Relaxed surfaces of LaAsS (Pnma)

Miller indices refer to the conventional cell with roughly a = 17.6 Å, b = 4.0 Å, c = 4.1 Å. A slab's termination, or an adsorbate's site, needn't be the most stable one. Unless it was free, the lattice is the bulk crystal's, which may come from another functional.

A (100) slab (4 As, 4 La and 4 S atoms), relaxed in r2SCAN+D4:
12
Lattice="3.9584 0 0 0 4.0654 0 0 0 31.0785" pbc="T T F"
S 0.99 3.103 7.76
La 2.969 1.081 8.531
As 2.969 3.268 11.068
As 0.99 0.807 11.153
La 0.99 2.979 13.704
S 2.969 0.958 14.401
S 0.99 2.991 16.678
La 2.969 0.946 17.374
As 2.969 2.839 19.925
As 0.99 1.235 20.01
La 0.99 3.114 22.547
S 2.969 1.07 23.319
